Relaxed surfaces of Lu6TcO12 (R-3)

Miller indices refer to the conventional cell with roughly a = 9.6 Å, c = 9.1 Å. A slab's termination, or an adsorbate's site, needn't be the most stable one. Unless it was free, the lattice is the bulk crystal's, which may come from another functional.

A (0001) slab (24 Lu, 48 O and 4 Tc atoms, net moment 4 μB), relaxed in r2SCAN:
76
Lattice="9.5808 0 0 4.7904 8.2972 0 0 0 26.3984" pbc="T T F"
O 1.579 0.305 7.657
O 8.527 1.215 7.657
O 4.264 6.777 7.657
O 10.764 4.028 8.052
O 7.688 5.259 8.052
O 10.291 7.307 8.052
Tc 0 0 8.466
Lu 8.777 3.483 8.563
Lu 11.757 5.86 8.563
Lu 8.209 7.252 8.563
Lu 6.214 0.893 8.94
Lu 2.457 2.469 8.94
Lu 5.7 4.935 8.94
O 4.008 1.007 9.127
O 6.705 2.968 9.127
O 3.658 4.323 9.127
O 10.099 1.527 9.672
O 5.854 7.085 9.672
O 12.79 7.982 9.672
O 8.978 3.923 10.672
O 11.275 5.814 10.672
O 8.49 6.857 10.672
O 5.989 1.138 11.049
O 2.782 2.542 11.049
O 5.601 4.617 11.049
Lu 3.934 0.678 11.481
Lu 7.027 3.068 11.481
Lu 3.411 4.551 11.481
Tc 9.581 5.531 11.749
Lu 10.347 2.121 11.881
Lu 6.244 6.573 11.881
Lu 12.151 7.901 11.881
O 1.955 0.306 12.28
O 8.338 1.54 12.28
O 4.078 6.451 12.28
O 10.642 4.26 12.74
O 7.949 5.248 12.74
O 10.151 7.087 12.74
O 4.22 1.211 13.658
O 6.422 3.049 13.658
O 3.729 4.037 13.658
O 10.293 1.846 14.118
O 6.033 6.757 14.118
O 12.416 7.991 14.118
Lu 2.22 0.397 14.517
Lu 8.127 1.724 14.517
Lu 4.024 6.176 14.517
Tc 4.79 2.766 14.649
Lu 10.961 3.746 14.917
Lu 7.344 5.229 14.917
Lu 10.437 7.619 14.917
O 8.77 3.68 15.349
O 11.59 5.755 15.349
O 8.383 7.159 15.349
O 5.882 1.44 15.726
O 3.096 2.484 15.726
O 5.393 4.374 15.726
O 1.582 0.315 16.726
O 8.517 1.212 16.726
O 4.272 6.77 16.726
O 10.713 3.974 17.272
O 7.666 5.33 17.272
O 10.363 7.29 17.272
Lu 8.671 3.363 17.458
Lu 11.914 5.828 17.458
Lu 8.158 7.404 17.458
Lu 6.163 1.045 17.836
Lu 2.614 2.438 17.836
Lu 5.594 4.814 17.836
Tc 0 0 17.933
O 4.08 0.99 18.346
O 6.683 3.039 18.346
O 3.608 4.269 18.346
O 10.107 1.52 18.741
O 5.844 7.082 18.741
O 12.792 7.993 18.741

A (21-31) slab (24 Lu, 48 O and 4 Tc atoms, net moment 4 μB), relaxed in r2SCAN:
76
Lattice="6.3085 0 0 2.8998 12.8914 0 0 0 26.3064" pbc="T T F"
O 6.366 7.515 7.577
O 3.053 9.1 7.763
O 6.001 11.264 7.918
O 3.034 5.673 8.047
O 0.427 0.323 8.064
O 2.811 1.697 8.32
O 0.963 3.577 8.26
Lu 4.368 7.438 8.297
Lu 7.217 9.405 8.359
Lu 7.246 12.871 8.626
Tc 1.008 1.882 8.734
Lu 4.054 10.745 8.728
Lu 4.077 3.938 8.777
Lu 7.387 6.041 8.754
O 5.321 2.122 9.192
O 5.366 5.555 9.324
O 8.246 11.072 9.385
O 5.181 9.041 9.596
O 7.916 7.9 9.915
O 1.25 1.743 10.57
O 4.021 0.098 10.686
O 3.86 3.863 10.834
O 4.09 11.268 10.897
O 1.3 5.54 11.074
Lu 5.034 1.913 11.403
Lu 5.403 5.426 11.53
O 3.603 6.845 11.491
Lu 8.268 11.379 11.548
Tc 1.955 7.45 11.689
Lu 4.911 9.43 11.715
Lu 1.993 3.535 11.844
Lu 5.096 12.867 11.928
O 6.369 7.637 12.124
O 2.526 9.199 12.117
O 6.164 3.489 12.358
O 6.307 10.988 12.401
O 6.204 0.326 12.58
O 3.199 1.831 12.63
O 5.043 5.576 13.676
O 2.038 7.081 13.726
O 2.078 3.919 13.948
O 4.835 9.311 13.905
O 8.616 11.1 14.189
O 4.772 12.662 14.183
Lu 6.046 7.432 14.378
Lu 6.248 3.872 14.462
Lu 6.23 10.869 14.592
Tc 9.187 12.849 14.617
O 4.639 0.562 14.815
Lu 2.839 1.981 14.776
Lu 2.873 8.92 14.758
Lu 3.208 5.495 14.903
O 0.634 1.867 15.232
O 7.052 9.03 15.41
O 4.382 3.545 15.472
O 4.221 7.309 15.621
O 6.992 5.664 15.737
O 3.226 12.399 16.391
O 5.961 11.258 16.711
O 2.895 9.227 16.922
O 2.876 1.852 16.982
O 2.921 5.285 17.114
Lu 4.164 3.469 17.53
Lu 0.855 1.367 17.552
Tc 7.234 5.525 17.572
Lu 7.088 9.553 17.578
Lu 3.896 7.428 17.681
Lu 3.924 10.894 17.947
O 0.97 3.831 18.046
O 5.431 5.71 17.986
Lu 6.773 12.861 18.009
O 7.815 7.084 18.242
O 5.207 1.735 18.259
O 5.141 9.035 18.388
O 8.089 11.199 18.543
O 4.776 12.784 18.729
